Relaxed structures: F-43m Li2AgSb(100) on Pm-3m BaSnO3(100)

4 cells of Li2AgSb(100) on 5 of BaSnO3(100), with [01-1] along [012]; the film is strained by −1.0% and −1.0% in the plane and +1.6% along its normal. The learned potential PET-MAD placed the film on the substrate, for up to three pairs of terminations. DFT then relaxed up to 6 Å on each side of the interface, with the rest of the substrate held and the rest of the film rigid, and the same atoms of each slab alone.

The interface (28 Ag, 25 Ba, 56 Li, 75 O, 28 Sb and 25 Sn atoms), relaxed in r2SCAN+rVV10:
237
Lattice="4.1233 8.2465 0 -8.2465 4.1233 0 0 0 57.6" pbc="T T F"
Sn -2.063 2.06 7.11
O -0.001 2.059 7.092
O -6.182 4.122 7.092
O -2.059 4.122 7.092
Sn -6.187 6.184 7.11
O -4.124 6.182 7.092
Sn -2.063 6.184 7.11
O -0.001 6.182 7.092
Sn 2.06 6.184 7.11
O -6.182 8.245 7.092
O -2.059 8.245 7.092
O 2.064 8.245 7.092
O -4.124 10.306 7.092
Sn -2.063 10.307 7.11
O -0.001 10.306 7.092
O -2.062 2.061 9.137
Ba -4.125 4.12 9.083
Ba -0.002 4.12 9.083
O -6.185 6.184 9.137
O -2.062 6.184 9.137
O 2.062 6.184 9.137
Ba -4.125 8.243 9.083
Ba -0.002 8.243 9.083
Ba 4.122 8.243 9.083
O -2.062 10.307 9.137
O -4.123 2.061 11.193
Sn -2.061 2.06 11.198
O 0.001 2.061 11.193
O -6.183 4.122 11.193
O -2.059 4.122 11.193
Sn -6.184 6.183 11.198
O -4.123 6.184 11.193
Sn -2.061 6.183 11.198
O 0.001 6.184 11.193
Sn 2.062 6.183 11.198
O -6.183 8.245 11.193
O -2.059 8.245 11.193
O 2.064 8.245 11.193
O -4.122 10.308 11.193
Sn -2.061 10.306 11.198
Ba 0 0 13.253
O -2.062 2.062 13.253
Ba -4.123 4.123 13.253
Ba 0 4.123 13.253
O -6.185 6.185 13.253
O -2.062 6.185 13.253
O 2.062 6.185 13.253
Ba -4.123 8.246 13.253
Ba 0 8.246 13.253
O -2.062 10.308 13.253
O -4.123 2.062 15.315
Sn -2.062 2.062 15.315
O 0 2.062 15.315
O -6.185 4.123 15.315
O -2.062 4.123 15.315
O 2.062 4.123 15.315
Sn -6.185 6.185 15.315
O -4.123 6.185 15.315
Sn -2.062 6.185 15.315
O 0 6.185 15.315
Sn 2.062 6.185 15.315
O -2.062 8.247 15.315
O 2.062 8.246 15.315
O -4.123 10.308 15.315
Sn -2.062 10.308 15.315
Ba 0 0 17.376
O -2.062 2.062 17.376
Ba -4.123 4.123 17.376
Ba 0 4.123 17.376
O -6.185 6.185 17.376
O -2.062 6.185 17.376
O 2.062 6.185 17.376
Ba -4.123 8.246 17.376
Ba 0 8.246 17.376
O -2.062 10.308 17.376
O -4.123 2.062 19.438
Sn -2.062 2.062 19.438
O 0 2.062 19.438
O -6.185 4.123 19.438
O -2.062 4.123 19.438
O 2.062 4.123 19.438
Sn -6.185 6.185 19.438
O -4.123 6.185 19.438
Sn -2.062 6.185 19.438
O 0 6.185 19.438
Sn 2.062 6.185 19.438
O -2.062 8.247 19.438
O 2.062 8.246 19.438
O -4.123 10.308 19.438
Sn -2.062 10.308 19.438
Ba 0.003 0.005 21.458
O -2.075 2.069 21.513
Ba -4.121 4.125 21.465
Ba -0.003 4.116 21.459
O -6.176 6.188 21.502
O -2.083 6.196 21.503
O 2.066 6.185 21.49
Ba -4.121 8.245 21.462
Ba -0.001 8.258 21.47
O -2.038 10.296 21.508
O -6.17 4.127 23.511
O -0.004 6.192 23.489
Sn 2.047 6.179 23.531
O -4.133 10.299 23.524
Sn -2.059 2.071 23.589
O 0.003 2.065 23.554
O -2.071 4.126 23.569
Sn -6.175 6.172 23.571
O -4.107 6.205 23.592
Sn -2.046 6.202 23.561
O -6.173 8.226 23.551
O -2.061 8.266 23.605
O 2.057 8.258 23.556
Sn -2.065 10.32 23.575
O 0.003 10.303 23.635
Ba 4.065 8.223 25.423
Ba -4.089 4.143 25.495
Ba 0.038 4.133 25.46
Ba -4.142 8.265 25.488
O -6.161 6.131 25.638
O -1.98 6.199 25.603
O 2.013 6.155 25.559
Ba 0.046 8.264 25.562
O -2.168 10.406 25.624
O -2.012 2.061 25.687
Li -1.959 6.344 27.365
Li -2.454 10.556 27.414
Li -6.161 6.035 27.484
Li -1.662 2.017 27.556
Ag 1.897 5.738 27.889
Ag -4.184 2.667 28.683
Sb 3.453 7.645 28.878
Sb -1.431 8.656 28.948
Sb 0.599 3.624 28.977
Sb -3.699 5.28 28.989
Li -4.35 8.373 29.262
Li -0.205 6.314 29.597
Ag 1.197 8.715 30.224
Li -0.144 1.442 30.563
Ag -1.601 4.306 30.741
Li 2.023 5.532 30.681
Ag -5.613 6.425 30.742
Ag -3.181 10.414 30.771
Li -2.515 7.093 30.893
Li -4.466 3.493 31.027
Li -1.079 9.202 32.141
Li 0.682 3.477 32.318
Li 2.925 7.576 32.289
Sb -2.371 2.196 32.406
Sb -0.236 6.38 32.4
Sb -4.419 8.429 32.426
Sb -6.519 4.339 32.462
Li -3.471 5.362 32.623
Ag -0.291 1.225 34.105
Ag -4.414 3.287 34.105
Li -1.322 4.317 34.105
Ag 1.771 5.348 34.105
Li -5.445 6.379 34.105
Ag -2.353 7.41 34.105
Li 0.74 8.441 34.105
Li -3.383 10.502 34.105
Li -2.353 2.256 35.778
Sb 0.74 3.287 35.778
Li -6.476 4.317 35.778
Sb -3.383 5.348 35.778
Li -0.291 6.379 35.778
Sb 2.801 7.41 35.778
Li -4.414 8.441 35.778
Sb -1.322 9.472 35.778
Li -0.291 1.225 37.45
Li -4.414 3.287 37.45
Ag -1.322 4.317 37.45
Li 1.771 5.348 37.45
Ag -5.445 6.379 37.45
Li -2.353 7.41 37.45
Ag 0.74 8.441 37.45
Ag -3.383 10.502 37.45
Sb -2.353 2.256 39.122
Li 0.74 3.287 39.122
Sb -6.476 4.317 39.122
Li -3.383 5.348 39.122
Sb -0.291 6.379 39.122
Li 2.801 7.41 39.122
Sb -4.414 8.441 39.122
Li -1.322 9.472 39.122
Ag -0.291 1.225 40.794
Ag -4.414 3.287 40.794
Li -1.322 4.317 40.794
Ag 1.771 5.348 40.794
Li -5.445 6.379 40.794
Ag -2.353 7.41 40.794
Li 0.74 8.441 40.794
Li -3.383 10.502 40.794
Li -2.353 2.256 42.466
Sb 0.74 3.287 42.466
Li -6.476 4.317 42.466
Sb -3.383 5.348 42.466
Li -0.291 6.379 42.466
Sb 2.801 7.41 42.466
Li -4.414 8.441 42.466
Sb -1.322 9.472 42.466
Li -0.291 1.225 44.138
Li -4.414 3.287 44.138
Ag -1.322 4.317 44.138
Li 1.771 5.348 44.138
Ag -5.445 6.379 44.138
Li -2.353 7.41 44.138
Ag 0.74 8.441 44.138
Ag -3.383 10.502 44.138
Sb -2.364 2.275 45.774
Li 0.734 3.329 45.802
Sb -6.457 4.3 45.774
Li -3.383 5.305 45.803
Sb -0.272 6.362 45.774
Li 2.802 7.367 45.803
Sb -4.426 8.46 45.774
Li -1.328 9.514 45.802
Li -5.442 6.381 47.31
Li 0.743 8.442 47.31
Ag -0.292 1.219 47.374
Li -1.322 4.318 47.437
Ag -2.354 7.404 47.374
Li -3.383 10.503 47.437
Ag -4.416 3.282 47.565
Ag 1.769 5.344 47.565
Li -2.308 2.004 49.006
Li -6.518 4.573 49.002
Li -0.333 6.634 49.002
Li -4.369 8.189 49.006
Sb 0.919 3.146 49.242
Sb -3.552 5.484 49.244
Sb 2.633 7.545 49.244
Sb -1.142 9.331 49.242
Ag -1.312 4.322 50.019
Ag -3.373 10.507 50.019
Li -4.417 3.283 50.567
Li 1.768 5.345 50.567

The strained slab of F-43m Li2AgSb(100) alone (28 Ag, 56 Li and 28 Sb atoms), relaxed in r2SCAN+rVV10:
112
Lattice="4.1233 8.2465 0 -8.2465 4.1233 0 0 0 36" pbc="T T F"
Li -1.316 4.325 6.497
Li -3.378 10.51 6.497
Ag -4.413 3.295 7.009
Ag 1.772 5.356 7.009
Sb 0.686 3.093 7.86
Sb -3.319 5.552 7.863
Sb 2.866 7.614 7.863
Sb -1.375 9.278 7.86
Li -2.233 2.011 8.06
Li -6.594 4.568 8.068
Li -0.409 6.63 8.068
Li -4.295 8.196 8.06
Ag -1.317 4.318 9.541
Ag -3.379 10.503 9.541
Li -4.41 3.291 9.632
Li 1.775 5.353 9.632
Ag -5.441 6.383 9.736
Ag 0.744 8.445 9.736
Li -0.289 1.233 9.796
Li -2.351 7.418 9.796
Sb -2.35 2.288 11.317
Li 0.719 3.339 11.307
Sb -6.473 4.293 11.315
Li -3.352 5.303 11.304
Sb -0.288 6.354 11.315
Li 2.833 7.364 11.304
Sb -4.411 8.473 11.317
Li -1.342 9.524 11.307
Ag -0.288 1.228 12.983
Ag -4.411 3.289 12.983
Li -1.319 4.32 12.983
Ag 1.774 5.351 12.983
Li -5.442 6.382 12.983
Ag -2.35 7.413 12.983
Li 0.743 8.443 12.983
Li -3.38 10.505 12.983
Li -2.35 2.258 14.655
Sb 0.743 3.289 14.655
Li -6.473 4.32 14.655
Sb -3.38 5.351 14.655
Li -0.288 6.382 14.655
Sb 2.805 7.412 14.655
Li -4.411 8.443 14.655
Sb -1.319 9.474 14.655
Li -0.288 1.228 16.327
Li -4.411 3.289 16.327
Ag -1.319 4.32 16.327
Li 1.774 5.351 16.327
Ag -5.442 6.382 16.327
Li -2.35 7.413 16.327
Ag 0.743 8.443 16.327
Ag -3.38 10.505 16.327
Sb -2.35 2.258 17.999
Li 0.743 3.289 17.999
Sb -6.473 4.32 17.999
Li -3.38 5.351 17.999
Sb -0.288 6.382 17.999
Li 2.805 7.412 17.999
Sb -4.411 8.443 17.999
Li -1.319 9.474 17.999
Ag -0.288 1.228 19.671
Ag -4.411 3.289 19.671
Li -1.319 4.32 19.671
Ag 1.774 5.351 19.671
Li -5.442 6.382 19.671
Ag -2.35 7.413 19.671
Li 0.743 8.443 19.671
Li -3.38 10.505 19.671
Li -2.35 2.258 21.343
Sb 0.743 3.289 21.343
Li -6.473 4.32 21.343
Sb -3.38 5.351 21.343
Li -0.288 6.382 21.343
Sb 2.805 7.412 21.343
Li -4.411 8.443 21.343
Sb -1.319 9.474 21.343
Li -0.288 1.228 23.015
Li -4.411 3.289 23.015
Ag -1.319 4.32 23.015
Li 1.774 5.351 23.015
Ag -5.442 6.382 23.015
Li -2.35 7.413 23.015
Ag 0.743 8.443 23.015
Ag -3.38 10.505 23.015
Sb -2.361 2.277 24.652
Li 0.737 3.331 24.679
Sb -6.454 4.303 24.651
Li -3.38 5.308 24.68
Sb -0.269 6.364 24.651
Li 2.805 7.369 24.68
Sb -4.423 8.462 24.652
Li -1.325 9.516 24.679
Li -5.439 6.383 26.187
Li 0.746 8.445 26.187
Ag -0.289 1.222 26.252
Li -1.319 4.321 26.315
Ag -2.351 7.407 26.252
Li -3.38 10.506 26.315
Ag -4.413 3.285 26.442
Ag 1.772 5.346 26.442
Li -2.304 2.007 27.883
Li -6.515 4.575 27.88
Li -0.33 6.637 27.88
Li -4.366 8.191 27.883
Sb 0.922 3.148 28.12
Sb -3.549 5.486 28.122
Sb 2.636 7.548 28.122
Sb -1.139 9.333 28.12
Ag -1.309 4.325 28.896
Ag -3.37 10.509 28.896
Li -4.413 3.285 29.444
Li 1.771 5.347 29.444
